Relaxed point defects in Zn3BeO4 (Pmn21)

Each is one defect in a periodic cell, named by the atoms that it adds and removes. Nearby atoms may have rearranged, and its site needn't be the most stable one. Unless it was free, the lattice is the bulk crystal's, which may come from another functional.

O in place of one Be atom (Be7O33Zn24, charge +2), loosely relaxed in r2SCAN:
64
Lattice="6.1625 5.3504 -5.0109 6.1625 -5.3504 -5.0109 -6.1625 5.3504 -5.0109" pbc="T T T"
O 6.16 4.674 -12.871
Zn 4.478 3.526 -12.461
Zn 7.843 3.526 -12.461
O 6.161 0.954 -10.89
O 3.075 0.629 -10.594
O 9.246 0.629 -10.596
O 1.706 3.662 -10.582
O 3.075 5.984 -10.573
O 4.437 3.622 -10.525
O 7.885 3.621 -10.525
O 1.69 9.008 -10.523
Zn 4.601 1.708 -10.006
Zn 7.721 1.708 -10.006
Zn 1.574 1.778 -10.046
Be 3.07 4.428 -10.012
Zn 1.535 7.1 -10.026
Zn 6.161 4.309 -9.922
O 3.097 -0.941 -8.383
O 9.226 -0.939 -8.383
O 3.091 4.443 -8.379
O 6.16 -0.622 -8.079
O 4.831 1.731 -8.056
O 7.489 1.731 -8.056
O -1.725 1.883 -8.143
O 1.721 1.883 -8.142
O -0.002 4.745 -8.07
O -1.375 7.07 -8.056
O 1.371 7.07 -8.057
O 6.162 4.704 -8.018
Zn 4.667 -1.753 -7.528
Zn 7.655 -1.752 -7.53
Zn 3.18 0.812 -7.523
Zn 9.141 0.814 -7.523
Be 6.16 0.932 -7.513
Zn 4.604 3.592 -7.499
Zn 7.718 3.591 -7.498
Zn -1.53 3.674 -7.526
Zn 1.528 3.675 -7.526
Zn 3.091 6.196 -7.541
Be -0.002 6.296 -7.51
O -0.001 0.684 -7.375
O 6.16 -4.357 -5.86
O -0.002 0.756 -5.914
O 6.16 0.946 -5.876
O 4.454 -1.688 -5.57
O 3.082 0.633 -5.562
O -1.703 3.64 -5.556
O 1.7 3.641 -5.556
O 4.469 3.658 -5.512
Zn 6.161 4.543 -5.13
Zn 4.584 -3.572 -5.036
Be 3.089 -0.922 -5
Zn 6.161 -0.822 -5.036
Zn -1.634 1.781 -5.027
Zn 1.629 1.782 -5.027
Zn 4.622 1.75 -5.014
Be -3.082 4.432 -5.011
Be 3.079 4.432 -5.012
Zn -0.002 4.533 -5.032
O 3.068 -0.908 -3.367
O -1.36 1.705 -3.086
O 1.357 1.705 -3.086
Zn 3.068 0.845 -2.528
Be -0.001 0.936 -2.525

O in place of one Be atom (Be7O33Zn24, charge -2), loosely relaxed in r2SCAN:
64
Lattice="6.1625 5.3504 -5.0109 6.1625 -5.3504 -5.0109 -6.1625 5.3504 -5.0109" pbc="T T T"
O 6.205 4.399 -13.216
Zn 4.657 3.602 -12.536
Zn 7.722 3.566 -12.497
Zn 3.156 6.103 -12.464
O 6.222 0.996 -10.862
O 3.083 0.65 -10.566
O 1.696 3.644 -10.575
O 4.433 3.624 -10.565
O 1.77 8.985 -10.628
O 7.93 3.607 -10.532
O 3.011 5.962 -10.512
Zn 1.531 1.736 -9.985
Zn 4.616 1.73 -10.016
Be 3.061 4.409 -10.004
Zn 6.175 4.388 -10.043
Zn 0.007 4.522 -10.006
Zn 1.514 7.141 -10.029
Zn 7.851 1.714 -9.926
O 3.092 -0.98 -8.398
O 9.246 -0.979 -8.4
O 3.116 4.397 -8.392
O 6.179 -0.641 -8.07
O 4.823 1.678 -8.063
O 1.679 1.828 -8.12
O 6.195 4.665 -8.068
O 1.391 7.009 -8.068
O 7.481 1.667 -8.01
O 0.003 4.705 -8.032
O -1.363 7.023 -8.024
Zn 4.657 -1.752 -7.566
Zn 7.801 3.548 -7.597
Zn 3.084 6.151 -7.583
Zn 7.691 -1.751 -7.518
Zn 3.116 0.78 -7.524
Be 6.161 0.919 -7.504
Zn -1.497 3.524 -7.495
Zn 1.534 3.59 -7.516
Zn 4.645 3.56 -7.541
Zn -3.084 6.212 -7.497
Be 0.021 6.276 -7.492
O -0.748 1.387 -6.773
O 6.148 0.935 -5.857
O 3.092 5.92 -5.653
O 4.496 -1.647 -5.628
O 3.127 0.642 -5.563
O 0.08 0.876 -5.559
O 4.445 3.611 -5.585
O -1.688 3.734 -5.518
O 1.707 3.663 -5.538
Zn 4.645 -3.608 -5.156
Zn 6.195 4.5 -5.068
Be 3.134 -0.913 -4.993
Zn -1.655 1.818 -5.013
Zn 1.658 1.795 -5.028
Zn 4.63 1.759 -4.968
Be -3.071 4.446 -5.022
Be 3.101 4.416 -5.037
Zn 0.024 4.566 -5.032
O 3.987 -3.281 -3.464
O 3.095 -0.816 -3.381
O -1.364 1.695 -3.051
O 1.379 1.722 -3.055
Be 0.028 0.896 -2.56
O 0.03 0.919 -0.917

O in place of one Be atom (Be7O33Zn24, charge -4), loosely relaxed in r2SCAN:
64
Lattice="6.1625 5.3504 -5.0109 6.1625 -5.3504 -5.0109 -6.1625 5.3504 -5.0109" pbc="T T T"
O 6.091 4.466 -13.199
Zn 4.654 3.471 -12.464
Zn 7.608 3.543 -12.509
Zn 4.096 6.049 -12.542
O 6.242 0.987 -10.893
O 7.943 3.574 -10.58
O 1.725 3.722 -10.602
O 3.202 5.943 -10.609
O 1.76 8.969 -10.574
O 3.085 0.631 -10.55
O 4.461 3.525 -10.506
Zn 1.556 1.805 -10.105
Zn 1.676 7.055 -10.148
Be 3.111 4.418 -10.012
Zn 0.028 4.528 -10.01
Zn 4.655 1.633 -9.926
Zn 7.957 1.65 -9.842
Zn 6.224 4.209 -9.814
O 9.622 2.067 -8.714
O 9.354 -0.917 -8.389
O 3.05 4.375 -8.402
O 3.009 -1.006 -8.348
O 1.713 1.832 -8.249
O 7.077 1.884 -8.162
O 1.366 7.015 -8.155
O 6.155 -0.606 -8.086
O -0.017 4.718 -8.058
O 4.616 1.595 -7.973
O -1.36 6.981 -8.038
O 6.139 4.61 -7.782
Zn 3.076 6.157 -7.67
Zn 4.638 -1.737 -7.59
Zn -1.635 3.512 -7.583
Zn 7.748 -1.58 -7.539
Zn 2.941 0.716 -7.452
Be 6.043 0.955 -7.514
Zn 1.39 3.484 -7.474
Zn 4.549 3.509 -7.521
Zn 7.804 3.506 -7.54
Zn -3.097 6.235 -7.468
Be 0.038 6.249 -7.518
O -0.681 1.969 -7.059
O 6.147 -4.381 -5.854
O 6.19 0.941 -5.867
O 3.089 5.815 -5.762
O 4.503 -1.6 -5.621
O 3.106 0.636 -5.519
O 4.439 3.549 -5.548
O 1.712 3.603 -5.488
O -1.718 3.781 -5.423
Zn 4.563 -3.58 -5.195
Zn -1.363 1.814 -5.176
Zn 6.169 4.499 -5.106
Zn 0.024 4.554 -5.067
Be 3.095 -0.926 -5.001
O 0.118 0.674 -4.962
Zn 4.647 1.707 -4.985
Be -3.093 4.435 -4.966
Be 3.121 4.381 -5.043
Zn 1.596 1.743 -4.936
O 3.049 -0.784 -3.369
O -1.398 1.733 -2.983
O 1.413 1.827 -2.881
Be -0.01 0.911 -2.561

O in place of one Be atom (Be7O33Zn24, charge +1, atomic moments summing to 0.9 μB), loosely relaxed in r2SCAN:
64
Lattice="6.1625 5.3504 -5.0109 6.1625 -5.3504 -5.0109 -6.1625 5.3504 -5.0109" pbc="T T T"
O 6.161 4.617 -12.87
Zn 4.485 3.525 -12.459
Zn 7.836 3.525 -12.46
O 6.16 0.962 -10.891
O 3.077 0.62 -10.599
O 9.243 0.62 -10.6
O 1.707 3.675 -10.591
O 3.08 5.987 -10.577
O 4.434 3.616 -10.521
O 7.89 3.615 -10.522
O 1.691 9.005 -10.522
Zn 1.57 1.782 -10.055
Zn 4.591 1.706 -9.999
Zn 7.728 1.705 -9.999
Be 3.07 4.433 -10.01
Zn 1.542 7.096 -10.028
Zn 6.162 4.3 -9.916
O 3.095 -0.943 -8.384
O 9.228 -0.943 -8.384
O 3.104 4.46 -8.384
O -1.743 1.912 -8.163
O 1.739 1.912 -8.162
O 6.16 -0.617 -8.084
O 4.829 1.727 -8.051
O 7.491 1.727 -8.051
O -0.002 4.751 -8.074
O -1.377 7.068 -8.06
O 1.372 7.068 -8.06
O 6.162 4.701 -8.014
Zn 4.667 -1.749 -7.533
Zn 7.654 -1.748 -7.534
Zn 3.163 0.814 -7.526
Zn 9.158 0.814 -7.526
Be 6.16 0.939 -7.514
Zn 4.598 3.59 -7.501
Zn 7.725 3.59 -7.5
Zn -1.536 3.687 -7.521
Zn 1.532 3.687 -7.521
Zn 3.097 6.202 -7.541
Be -0.002 6.298 -7.512
O -0.001 0.642 -7.346
O 6.16 -4.373 -5.867
O -0.002 0.737 -5.858
O 6.16 0.948 -5.874
O 4.453 -1.675 -5.579
O 3.079 0.637 -5.566
O -1.7 3.641 -5.548
O 1.697 3.641 -5.548
O 4.469 3.655 -5.511
Zn 6.161 4.545 -5.11
Zn 4.587 -3.568 -5.044
Be 3.089 -0.917 -4.998
Zn 6.161 -0.823 -5.034
Zn 4.616 1.746 -5.017
Zn -1.614 1.773 -5.039
Zn 1.611 1.773 -5.039
Be -3.082 4.431 -5.01
Be 3.08 4.431 -5.01
Zn -0.002 4.542 -5.037
O 3.056 -0.89 -3.373
O -1.354 1.711 -3.089
O 1.35 1.712 -3.089
Be -0.002 0.93 -2.522
Zn 3.061 0.851 -2.528

O in place of one Be atom (Be7O33Zn24, charge -1, atomic moments summing to 0.9 μB), loosely relaxed in r2SCAN:
64
Lattice="6.1625 5.3504 -5.0109 6.1625 -5.3504 -5.0109 -6.1625 5.3504 -5.0109" pbc="T T T"
O 6.161 4.406 -13.171
Zn 4.611 3.567 -12.547
Zn 7.71 3.564 -12.545
O 6.162 0.962 -10.89
O 3.09 0.615 -10.59
O 4.434 3.629 -10.566
O 7.893 3.627 -10.565
O 1.698 3.666 -10.58
O 3.073 5.985 -10.574
O 1.737 8.975 -10.605
Zn 1.539 1.736 -10.058
Zn 6.165 4.41 -10.065
Zn 4.587 1.735 -10.013
Zn 7.74 1.733 -10.011
Be 3.07 4.424 -10.016
Zn -0.002 4.515 -10.013
Zn 1.529 7.112 -10.029
O 3.103 -0.993 -8.403
O 9.216 -0.996 -8.405
O 3.107 4.448 -8.402
O -1.836 1.892 -8.226
O 1.791 1.874 -8.205
O 6.16 -0.643 -8.082
O 4.826 1.689 -8.064
O 7.483 1.69 -8.065
O 6.163 4.693 -8.096
O -1.383 7.003 -8.068
O 1.382 7.001 -8.071
O -0.002 4.702 -8.049
Zn 4.616 3.572 -7.553
Zn 7.712 3.571 -7.554
Zn 4.65 -1.752 -7.516
Zn 7.669 -1.751 -7.513
Zn 3.137 0.761 -7.523
Zn 9.175 0.757 -7.529
Be 6.157 0.921 -7.528
Zn -1.537 3.604 -7.517
Zn 1.535 3.603 -7.519
Zn 3.073 6.167 -7.529
Be -0.001 6.264 -7.52
O -0.031 1.476 -6.891
O 6.163 0.924 -5.881
O 4.465 -1.683 -5.573
O 3.095 0.634 -5.558
O 4.426 3.624 -5.593
O 3.067 5.96 -5.588
O 0.011 0.994 -5.523
O -1.702 3.659 -5.542
O 1.699 3.658 -5.545
Zn 4.618 -3.615 -5.056
Be 3.095 -0.926 -5.001
Zn 4.637 1.76 -5.015
Be -3.083 4.42 -5.027
Be 3.081 4.42 -5.032
Zn -0.001 4.539 -5.043
Zn 6.163 4.509 -5.026
Zn -1.694 1.822 -4.935
Zn 1.709 1.824 -4.929
O 3.052 -0.893 -3.388
O -1.374 1.703 -3.007
O 1.373 1.706 -3.006
Zn 3.088 0.821 -2.51
Be 0 0.896 -2.518
O -0.002 0.915 -0.885

O in place of one Be atom (Be7O33Zn24, charge -3, atomic moments summing to 0.9 μB), loosely relaxed in r2SCAN:
64
Lattice="6.1625 5.3504 -5.0109 6.1625 -5.3504 -5.0109 -6.1625 5.3504 -5.0109" pbc="T T T"
O 6.207 4.41 -13.222
Zn 4.675 3.632 -12.497
Zn 7.702 3.555 -12.482
Zn 3.202 6.155 -12.499
O 6.258 0.989 -10.838
O 1.71 3.648 -10.56
O 1.788 8.978 -10.614
O 3.1 0.646 -10.52
O 4.453 3.599 -10.534
O 7.94 3.601 -10.534
O 3.048 5.946 -10.51
Zn 1.547 1.746 -9.969
Zn 4.656 1.711 -9.981
Be 3.081 4.399 -9.995
Zn 6.204 4.384 -9.964
Zn 0.02 4.511 -9.985
Zn 1.559 7.121 -10.046
Zn 7.922 1.697 -9.875
O 9.688 2.191 -8.778
O 3.077 -0.986 -8.373
O 9.266 -0.955 -8.392
O 3.11 4.365 -8.384
O 6.168 -0.645 -8.058
O 1.635 1.831 -8.104
O 1.39 7.001 -8.078
O 4.768 1.647 -8.024
O 7.386 1.67 -7.959
O 6.193 4.64 -7.961
O -0.009 4.694 -8.011
O -1.344 7.043 -7.979
Zn 4.653 -1.777 -7.584
Zn -1.573 3.499 -7.566
Zn 7.817 3.53 -7.591
Zn 3.107 6.154 -7.642
Zn 7.706 -1.708 -7.503
Zn 3.051 0.769 -7.493
Be 6.114 0.905 -7.464
Zn 4.635 3.533 -7.515
Zn 1.528 3.586 -7.469
Be 0.037 6.269 -7.471
Zn -3.065 6.256 -7.441
O -1.122 1.623 -7.213
O 6.147 0.923 -5.815
O 3.091 5.84 -5.731
O 4.525 -1.628 -5.64
O 4.454 3.573 -5.556
O 3.145 0.635 -5.542
O 1.712 3.62 -5.495
O -1.679 3.725 -5.494
O 0.128 0.818 -5.424
Zn 4.621 -3.63 -5.188
Zn -1.484 1.751 -5.155
Zn 6.205 4.476 -5.077
Be 3.139 -0.923 -4.982
Zn 1.646 1.746 -4.953
Be -3.053 4.426 -4.996
Be 3.108 4.388 -5.043
Zn 0.028 4.547 -5.029
Zn 4.633 1.732 -4.921
O 3.094 -0.751 -3.352
O -1.349 1.688 -3.046
O 1.398 1.747 -2.954
Be 0.028 0.898 -2.535
O 0.028 0.925 -0.867

Zn in place of one O atom (Be8O31Zn25, charge +2), relaxed in r2SCAN:
64
Lattice="6.1625 5.3504 -5.0109 6.1625 -5.3504 -5.0109 -6.1625 5.3504 -5.0109" pbc="T T T"
O 6.162 4.796 -13.133
Zn 4.64 3.606 -12.516
Zn 7.685 3.606 -12.516
O 6.162 0.961 -10.888
O 3.16 0.625 -10.558
O 9.164 0.625 -10.558
O 1.74 3.759 -10.561
O 4.523 3.709 -10.525
O 7.803 3.709 -10.526
O 3.193 6.061 -10.542
O 1.755 8.986 -10.544
Zn 1.786 1.895 -10.19
Zn 4.663 1.794 -9.998
Zn 7.66 1.794 -9.999
Be 3.128 4.494 -10.007
Zn 0 4.573 -9.999
Zn 1.59 7.086 -10.018
Zn 6.163 4.611 -9.836
Be -0.001 0.967 -8.821
O 3.063 -0.922 -8.355
O 9.261 -0.922 -8.355
O 3.078 4.427 -8.373
O 6.162 -0.595 -8.07
O -1.327 1.718 -8.133
O 1.326 1.718 -8.133
O -1.364 7.089 -8.052
O 1.361 7.088 -8.052
O 4.777 1.721 -8.031
O 7.547 1.721 -8.032
O -0.001 4.723 -8.037
O 6.162 4.743 -7.86
Zn 4.642 -1.67 -7.516
Zn 7.682 -1.67 -7.517
Zn 3.074 0.845 -7.522
Zn 9.25 0.845 -7.523
Be 6.162 0.952 -7.493
Zn -1.532 3.626 -7.493
Zn 1.531 3.627 -7.493
Zn 4.584 3.587 -7.499
Zn 7.74 3.587 -7.499
Zn -3.021 6.175 -7.517
Zn 3.019 6.175 -7.517
Be -0.001 6.297 -7.509
Zn 0 0.941 -6.649
O 6.162 0.985 -5.853
O 4.424 -1.592 -5.55
O 6.162 -4.373 -5.475
O 2.97 0.711 -5.531
O -1.681 3.591 -5.508
O 1.682 3.591 -5.509
O 4.408 3.637 -5.533
Zn 4.376 -3.455 -5.18
Zn 6.163 4.299 -5.162
Be 3.035 -0.856 -4.996
Zn 4.573 1.736 -5.007
Be -3.057 4.416 -4.976
Be 3.057 4.416 -4.976
Zn 0 4.557 -5.032
Zn -1.445 1.75 -4.824
Zn 1.445 1.75 -4.823
O 3.083 -0.924 -3.362
O -1.366 1.719 -2.839
O 1.364 1.719 -2.839
Be -0.001 0.946 -2.328

Zn in place of one O atom (Be8O31Zn25, charge +4), loosely relaxed in r2SCAN:
64
Lattice="6.1625 5.3504 -5.0109 6.1625 -5.3504 -5.0109 -6.1625 5.3504 -5.0109" pbc="T T T"
O 6.202 4.777 -13.039
Zn 7.662 3.246 -12.668
Zn 4.562 3.56 -12.552
O 7.814 3.739 -10.68
O 3.074 0.665 -10.552
O 9.217 0.683 -10.61
O 1.667 3.727 -10.575
O 4.438 3.697 -10.616
O 3.116 6.003 -10.605
O 1.681 9.01 -10.484
Zn 1.591 1.843 -10.435
Zn 4.611 1.808 -10.109
Zn 7.696 1.791 -10.063
Be 3.072 4.448 -10.053
Zn 1.542 7.068 -10.134
Zn 6.079 4.475 -9.921
O 9.231 -0.925 -8.409
O 3.086 4.36 -8.417
O 2.97 -0.836 -8.255
O 5.006 1.885 -8.194
O 1.374 6.836 -8.173
O 6.07 -0.559 -8.08
O -1.459 1.744 -8.071
O 7.61 1.788 -8.1
O -0.104 4.661 -8.085
O -1.374 7.06 -8.079
O 6.188 4.758 -8.031
Be 6.302 1.048 -7.595
Zn 3.154 6.142 -7.556
Be -0.05 6.227 -7.556
Zn 4.663 -1.865 -7.538
Zn 7.641 -1.629 -7.549
Zn 9.168 0.817 -7.55
Zn -1.615 3.613 -7.454
Zn 7.695 3.648 -7.461
Zn 4.641 3.662 -7.495
Zn 4.008 0.581 -7.355
Be -0.546 0.76 -7.4
Zn 1.526 3.957 -7.448
Zn 1.637 0.129 -6.897
O 6.088 0.978 -5.955
O 6.12 -4.358 -5.853
O 0.066 0.986 -5.95
O 0.004 6.331 -5.938
O 4.41 -1.658 -5.603
O 3.037 0.699 -5.614
O 1.667 3.707 -5.564
O -1.765 3.686 -5.479
O 4.439 3.711 -5.548
Zn 4.559 -3.547 -5.035
Be 3.08 -0.949 -4.987
Zn 6.108 -0.785 -5.037
Zn -1.592 1.804 -5.025
Zn 4.65 1.874 -4.986
Be -3.139 4.479 -4.973
Be 3.077 4.491 -5.026
Zn -0.068 4.605 -5.038
Zn 6.148 4.574 -5.049
Zn 1.555 1.928 -4.861
O 3.049 -0.93 -3.398
O -1.351 1.683 -3.094
O 1.388 1.768 -2.952
Zn 3.11 0.807 -2.546
Be -0.001 0.938 -2.495

Zn in place of one O atom (Be8O31Zn25, charge -2), loosely relaxed in r2SCAN:
64
Lattice="6.1625 5.3504 -5.0109 6.1625 -5.3504 -5.0109 -6.1625 5.3504 -5.0109" pbc="T T T"
O 6.075 4.595 -13.043
Zn 7.772 3.769 -12.487
Zn 4.508 3.531 -12.406
Be 5.553 5.856 -12.319
O 6.152 1.03 -10.878
O 1.798 3.658 -10.728
O 9.336 0.7 -10.538
O 4.449 3.637 -10.459
O 7.932 3.642 -10.527
O 3.033 6.008 -10.484
O 1.714 8.983 -10.534
Zn 1.608 1.69 -10.178
Zn 0.092 4.444 -10.055
Zn 4.528 1.709 -9.993
Zn 7.761 1.746 -10.035
Be 3.055 4.433 -9.985
Zn 6.212 4.408 -9.952
Zn 1.506 7.118 -9.92
O 3.163 -0.933 -8.433
O 9.255 -0.94 -8.319
O 3.045 4.486 -8.334
O 0.007 5.09 -8.22
O 7.46 1.725 -8.084
O -1.399 7.142 -8.063
O 6.17 -0.633 -8.047
O -1.627 1.446 -7.972
O 4.816 1.696 -8.049
Zn 1.026 2.021 -7.98
O 6.171 4.614 -8.039
O 1.435 7.219 -7.961
Zn 7.668 -1.889 -7.673
Zn -1.153 3.467 -7.573
Zn 4.656 -1.757 -7.515
Zn 3.036 0.892 -7.535
Be 6.143 0.93 -7.504
Zn 4.558 3.567 -7.497
Zn 7.775 3.579 -7.491
Zn 3.149 6.279 -7.488
Be -0.015 6.476 -7.519
Zn 8.977 0.752 -7.415
Zn 1.421 4.11 -7.273
O -0.151 0.758 -5.856
O 6.2 0.946 -5.882
O -3.025 5.921 -5.757
O 4.506 -1.766 -5.575
O -1.693 3.639 -5.591
O 4.461 3.669 -5.518
O 3.189 0.55 -5.418
Zn 1.598 1.801 -5.402
O 1.722 3.852 -5.338
Be -3.052 4.42 -5.07
Be 3.185 -1.004 -4.953
Zn -1.579 1.789 -5.028
Zn 4.643 1.758 -5.031
Zn -0.068 4.583 -5.001
Zn 6.179 4.553 -5.032
Zn 4.793 -3.604 -4.923
Be 3.14 4.501 -4.926
O 3.244 -1.15 -3.328
O 1.384 1.602 -3.27
O -1.326 1.706 -3.096
Zn 3.116 0.711 -2.72
Be 0.034 0.865 -2.625
O 0.009 0.875 -1.015

Zn in place of one O atom (Be8O31Zn25, charge -4), loosely relaxed in r2SCAN:
64
Lattice="6.1625 5.3504 -5.0109 6.1625 -5.3504 -5.0109 -6.1625 5.3504 -5.0109" pbc="T T T"
O 6.137 4.648 -13.557
Zn 3.276 6.225 -12.384
Zn 4.798 3.768 -12.329
Zn 7.504 3.807 -12.311
O 6.15 0.959 -10.792
O 1.641 3.768 -10.648
O 1.807 8.961 -10.642
Zn 1.699 1.859 -10.442
O 4.292 3.557 -10.367
O 2.995 5.975 -10.38
O 8.066 3.551 -10.345
Zn 6.179 4.683 -10.103
Zn 4.58 1.699 -9.906
Zn 7.718 1.7 -9.925
Be 2.965 4.403 -9.928
Zn 0.009 4.578 -9.919
Zn 1.554 7.174 -9.905
Be -0.044 0.85 -8.904
O 1.297 1.659 -8.571
O -1.412 1.62 -8.526
O 2.93 -0.85 -8.269
O 9.373 -0.889 -8.286
O 2.871 4.31 -8.286
O 6.15 -0.605 -8
O 7.565 1.633 -7.96
O 6.161 4.661 -7.998
O 0.012 4.794 -7.979
O 4.727 1.629 -7.942
O -1.332 7.173 -7.936
O 1.339 7.189 -7.94
Zn 4.553 -1.662 -7.608
Zn 7.737 -1.672 -7.616
Zn 4.528 3.55 -7.63
Zn 7.791 3.551 -7.625
Zn -2.928 6.086 -7.568
Zn 2.945 6.117 -7.578
Be 6.15 0.924 -7.414
Be 0.004 6.339 -7.415
Zn 2.794 0.904 -7.306
Zn -1.313 3.319 -7.294
Zn 1.362 3.35 -7.318
Zn 0.088 1.188 -6.547
O 6.134 -4.471 -5.783
O 6.179 1.017 -5.787
O 4.547 -1.601 -5.623
O 4.341 3.61 -5.64
O -3.026 5.937 -5.605
O 3.005 5.933 -5.618
Zn 4.425 -3.492 -5.411
Zn 6.157 4.259 -5.415
O 3.242 0.595 -5.261
O 1.739 3.731 -5.254
O -1.763 3.716 -5.243
Zn -0.013 4.495 -4.989
Be 3.236 -0.97 -4.87
Zn -1.491 1.711 -4.931
Zn 1.597 1.721 -4.886
Zn 4.654 1.836 -4.892
Be -3.128 4.465 -4.914
Be 3.11 4.46 -4.929
O 3.319 -1.09 -3.227
O -1.421 1.686 -2.885
O 1.422 1.675 -2.851
Be -0.01 0.891 -2.455

Zn in place of one O atom (Be8O31Zn25, charge +3, atomic moments summing to 0.6 μB), loosely relaxed in r2SCAN:
64
Lattice="6.1625 5.3504 -5.0109 6.1625 -5.3504 -5.0109 -6.1625 5.3504 -5.0109" pbc="T T T"
O 6.191 4.804 -13.061
Zn 4.582 3.534 -12.552
Zn 7.666 3.44 -12.518
O 9.225 0.652 -10.595
O 1.683 3.695 -10.562
O 4.459 3.715 -10.613
O 7.828 3.671 -10.584
O 3.076 6.011 -10.576
O 3.07 0.685 -10.538
O 1.688 9.035 -10.516
Zn 1.574 1.826 -10.141
Zn 4.618 1.82 -10.095
Zn 1.525 7.122 -10.065
Zn 7.701 1.764 -10.05
Be 3.079 4.452 -10.04
Zn 6.149 4.518 -9.973
O 9.23 -0.957 -8.4
O 3.078 4.369 -8.407
O 2.998 -0.834 -8.296
O 5.018 1.861 -8.174
O 6.085 -0.586 -8.066
O -1.504 1.736 -8.059
O 7.618 1.77 -8.079
O -0.027 4.659 -8.071
O -1.384 7.032 -8.077
O 1.356 6.993 -8.108
O 6.193 4.749 -8.038
Be 6.319 1.034 -7.572
Zn 4.656 -1.904 -7.535
Zn 7.65 -1.694 -7.52
Zn 1.676 0.744 -7.47
Zn 9.147 0.777 -7.522
Zn -1.596 3.642 -7.486
Zn 7.717 3.643 -7.49
Zn 1.54 3.668 -7.523
Zn 4.646 3.661 -7.513
Zn 3.063 6.135 -7.548
Be -0.013 6.24 -7.535
Be -0.6 0.736 -7.373
Zn 4.07 0.503 -7.33
O 0.023 0.976 -5.952
O 6.098 0.973 -5.93
O -0.005 6.312 -5.913
O 6.146 -4.341 -5.837
O 2.985 0.678 -5.699
O 4.414 -1.65 -5.599
O 1.678 3.66 -5.581
O 4.44 3.675 -5.551
O -1.751 3.681 -5.502
Zn 6.137 4.563 -5.067
Zn 4.553 -3.555 -5.04
Be 3.028 -0.926 -5.03
Zn 6.13 -0.792 -5.023
Zn -1.6 1.799 -5.014
Zn 4.591 1.823 -4.99
Be -3.12 4.476 -4.985
Be 3.072 4.457 -5.032
Zn -0.029 4.568 -5.05
Zn 1.538 1.849 -4.91
O 3.065 -0.886 -3.411
O -1.384 1.646 -3.076
O 1.36 1.749 -3.002
Zn 3.064 0.835 -2.504
Be 0.004 0.931 -2.485

Zn in place of one O atom (Be8O31Zn25, charge -1, atomic moments summing to 0.6 μB), loosely relaxed in r2SCAN:
64
Lattice="6.1625 5.3504 -5.0109 6.1625 -5.3504 -5.0109 -6.1625 5.3504 -5.0109" pbc="T T T"
O 6.073 4.586 -13.052
Zn 7.749 3.714 -12.501
Zn 4.513 3.516 -12.427
Be 5.554 5.838 -12.323
O 6.165 0.992 -10.901
O 9.304 0.674 -10.556
O 1.776 3.617 -10.649
O 1.716 8.982 -10.55
O 4.456 3.638 -10.478
O 7.915 3.635 -10.54
O 3.051 5.992 -10.515
Zn 1.689 1.666 -10.055
Zn 4.573 1.714 -10.008
Zn 7.745 1.742 -10.037
Be 3.064 4.425 -9.981
Zn 1.518 7.112 -9.957
Zn 6.208 4.416 -9.942
O 3.148 -0.98 -8.432
O 9.258 -0.92 -8.314
O 3.069 4.495 -8.337
O -0.039 5.035 -8.226
O 6.178 -0.627 -8.054
O 4.811 1.707 -8.055
O 7.472 1.737 -8.085
O -1.406 7.129 -8.096
O -1.553 1.499 -8.015
O 6.178 4.655 -8.016
O 1.416 7.172 -7.995
Zn 0.992 2.034 -7.896
Zn 7.679 -1.841 -7.602
Zn 3.029 0.863 -7.647
Zn -1.225 3.521 -7.553
Zn 4.667 -1.751 -7.519
Be 6.147 0.938 -7.513
Zn 4.579 3.582 -7.498
Zn 7.771 3.597 -7.508
Zn 3.143 6.284 -7.508
Be -0.028 6.448 -7.543
Zn 9.023 0.797 -7.45
Zn 1.439 4.133 -7.294
O -0.105 0.78 -5.874
O 6.189 0.952 -5.891
O -2.995 5.903 -5.725
O 4.498 -1.747 -5.576
O 3.12 0.586 -5.556
O -1.697 3.608 -5.584
O 4.467 3.67 -5.522
O 1.74 3.788 -5.356
Zn 1.564 1.796 -5.225
Zn 6.235 -0.875 -5.071
Zn 4.609 1.748 -5.067
Be -3.049 4.391 -5.064
Zn 4.717 -3.606 -4.982
Be 3.151 -0.978 -4.999
Zn -1.566 1.763 -5.004
Zn -0.054 4.548 -5.008
Zn 6.18 4.54 -5.037
Be 3.142 4.48 -4.928
O 3.214 -1.087 -3.367
O 1.399 1.634 -3.189
O -1.31 1.704 -3.059
Zn 3.118 0.736 -2.666
Be 0.051 0.891 -2.554
O 0.058 0.928 -0.919
